Relaxed surfaces of Zn2AgGaS4 (Pmn21)

Miller indices refer to the conventional cell with roughly a = 7.7 Å, b = 6.7 Å, c = 6.3 Å. A slab's termination, or an adsorbate's site, needn't be the most stable one. Unless it was free, the lattice is the bulk crystal's, which may come from another functional.

A (110) slab (6 Ag, 6 Ga, 24 S and 12 Zn atoms), relaxed in r2SCAN+rVV10:
48
Lattice="6.3398 0 0 0 10.1869 0 0 0 28.5646" pbc="T T F"
S 0.589 2.367 7.162
S 4.075 9.991 7.526
Ag 2.949 1.987 7.673
Zn 6.141 0.477 8.074
S 0.88 5.86 8.386
Ga 0.125 3.766 8.843
S 4.139 3.776 8.996
Zn 3.008 5.725 9.067
S 0.972 9.308 9.501
Ga 3.254 9.465 9.525
Zn 0.075 7.237 10.061
S 4.093 7.404 10.08
S 0.919 3.049 10.871
Zn 3.252 2.857 10.959
S 3.862 0.64 11.285
Ag 0.036 0.704 11.254
S 0.677 6.558 12.235
Ag 3.175 6.516 12.275
Zn 0.071 4.325 12.608
S 4.081 4.197 12.679
Zn 3.23 10.132 13.43
S 0.896 10.08 13.513
Ga 0.075 8.001 13.898
S 4.136 8.072 14.019
S 0.966 3.411 14.545
Ga 3.245 3.482 14.666
Zn 0.06 1.351 15.135
S 4.066 1.403 15.051
S 0.911 7.287 15.885
Zn 3.241 7.159 15.957
S 3.847 4.926 16.33
Ag 0.005 4.967 16.289
Ag 3.206 0.593 17.311
S 0.693 0.656 17.279
Zn 0.082 8.627 17.606
S 4.089 8.435 17.693
S 0.923 4.08 18.485
Zn 3.245 4.246 18.504
Ga 0.084 2.019 19.039
S 4.142 2.176 19.064
Zn 6.178 5.759 19.498
S 0.97 7.708 19.569
Ga 3.295 7.717 19.722
S 4.05 5.624 20.178
Zn 2.971 0.819 20.49
Ag 6.119 9.496 20.892
S 0.906 1.492 21.039
S 3.759 9.116 21.402

A (120) slab (8 Ag, 8 Ga, 32 S and 16 Zn atoms), relaxed in r2SCAN+rVV10:
64
Lattice="6.3398 0 0 0 16.8792 0 0 0 27.5424" pbc="T T F"
S 4.08 0.655 7.09
S 0.59 3.219 7.483
Zn 6.141 1.139 7.796
Ag 2.933 2.66 7.87
S 4.04 14.151 8.52
S 1.012 16.22 8.596
Ga 3.33 16.258 8.769
Zn 6.106 14.438 9.238
Ga 0.127 4.054 9.5
S 4.139 4.053 9.623
S 0.885 6.188 9.736
S 4.037 10.435 10.104
Zn 3.023 5.877 10.337
Ag 3.283 12.814 10.499
S 0.755 12.912 10.662
Ag 0.069 0.333 10.761
Zn 6.094 10.857 10.808
S 3.881 0.3 10.856
Zn 3.262 2.521 11.161
S 0.92 2.712 11.187
Zn 0.064 7.022 11.731
S 4.08 7.206 11.814
S 0.971 9.188 11.764
Ga 3.254 9.358 11.883
Ga 0.104 13.812 12.679
S 4.161 13.794 12.692
Zn 3.269 15.936 12.732
S 0.923 15.911 12.815
S 4.095 3.346 13.198
Zn 0.098 3.461 13.218
S 0.677 5.706 13.586
Ag 3.188 5.676 13.658
Ag 0.018 10.197 13.884
S 3.847 10.167 13.956
Zn 3.268 12.412 14.325
S 0.925 12.527 14.344
S 4.093 16.842 14.728
Zn 0.099 16.817 14.81
S 0.991 2.079 14.851
Ga 3.274 2.062 14.864
Ga 0.084 6.515 15.66
S 0.91 8.667 15.729
S 4.141 6.685 15.778
Zn 3.234 8.851 15.811
S 4.09 13.161 16.356
Zn 0.092 13.352 16.381
Zn 2.924 5.016 16.734
S 0.711 15.574 16.686
Ag 3.239 15.54 16.781
S 3.925 2.961 16.881
Ag 0.114 3.059 17.043
Zn 6.193 9.996 17.205
S 0.867 5.438 17.438
S 4.055 9.685 17.806
S 0.969 11.82 17.919
Ga 3.297 11.819 18.043
Zn 2.936 1.435 18.305
Ga 0.16 16.495 18.774
S 4.182 16.533 18.946
S 0.87 1.722 19.022
Ag 6.103 13.213 19.672
Zn 2.971 14.734 19.747
S 3.76 12.654 20.06
S 0.91 15.218 20.452

A (010) slab (4 Ag, 4 Ga, 16 S and 8 Zn atoms), relaxed in r2SCAN+rVV10:
32
Lattice="6.3398 0 0 0 7.7703 0 0 0 25.439" pbc="T T F"
S 4.001 1.84 7.073
S 4.001 5.931 7.073
Zn 6.073 1.911 7.823
Zn 6.073 5.86 7.823
S 0.98 0 7.947
Ga 3.303 0 8.139
Ag 3.267 3.885 8.333
S 0.731 3.885 8.473
Ag 0.036 0 10.329
S 3.853 0 10.41
Ga 0.098 3.885 10.682
S 4.155 3.885 10.732
Zn 3.262 1.925 11.598
Zn 3.262 5.845 11.598
S 0.918 2.016 11.652
S 0.918 5.754 11.652
S 4.088 1.869 13.787
Zn 0.092 1.96 13.841
Zn 0.092 5.81 13.841
S 4.088 5.902 13.787
S 0.985 0 14.707
Ga 3.268 0 14.757
S 0.683 3.885 15.029
Ag 3.206 3.885 15.11
S 3.901 0 16.966
Ag 0.097 0 17.106
Ga 0.133 3.885 17.3
S 4.15 3.885 17.492
Zn 2.903 1.974 17.616
Zn 2.903 5.796 17.616
S 0.831 2.046 18.366
S 0.831 5.725 18.366

A (100) slab (4 Ag, 4 Ga, 16 S and 8 Zn atoms), relaxed in r2SCAN+rVV10 with the first 16 atoms held:
32
Lattice="6.3398 0 0 0 6.5876 0 0 0 28.1093" pbc="T T F"
S 3.819 1.021 11.085
Ag 6.321 1.051 11.085
S 0.934 5.289 11.085
Ga 3.215 5.409 11.085
S 4.047 4.362 12.917
Zn 3.207 2.194 13.021
Zn 0.037 4.394 13.034
S 0.877 2.226 13.139
Ga 0.045 1.179 14.97
S 4.104 1.299 14.97
Ag 3.151 5.537 14.97
S 0.649 5.566 14.97
S 0.877 2.226 16.802
Zn 3.207 2.194 16.919
Zn 0.037 4.394 16.906
S 4.047 4.362 17.024
S 4.098 1.458 7.079
S 0.575 5.491 7.144
Ag 2.949 5.925 7.617
Ga 6.096 0.847 7.701
S 0.902 2.247 9.007
Zn 3.25 2.161 9.099
Zn 0.034 4.407 9.108
S 4.035 4.361 9.254
S 3.868 1.015 18.839
S 0.915 5.329 18.848
Ga 3.222 5.397 18.884
Ag 0.082 1.2 19.044
Zn 6.228 3.849 20.292
Zn 2.856 2.41 20.384
S 4.036 4.354 20.728
S 0.853 2.108 21.259
